Relaxed crystal structures

NiVO3 (P-1), relaxed in r2SCAN+U:
{"group": "P-1", "cell": {"a": 10.009, "b": 4.946, "c": 5.33, "alpha": 63.63, "beta": 62.93, "gamma": 60.88}, "sites": [["V", "2i", 0.921, 0.353, 0.4514], ["V", "2i", 0.3301, 0.1392, 0.0417], ["Ni", "2i", 0.8298, 0.1447, 0.0572], ["Ni", "2i", 0.4295, 0.3459, 0.4351], ["O", "2i", 0.276, 0.4224, 0.2341], ["O", "2i", 0.7891, 0.4388, 0.2697], ["O", "2i", 0.1197, 0.0611, 0.2627], ["O", "2i", 0.6314, 0.0412, 0.2387], ["O", "2i", 0.9765, 0.7304, 0.2635], ["O", "2i", 0.4708, 0.7647, 0.2308]]}
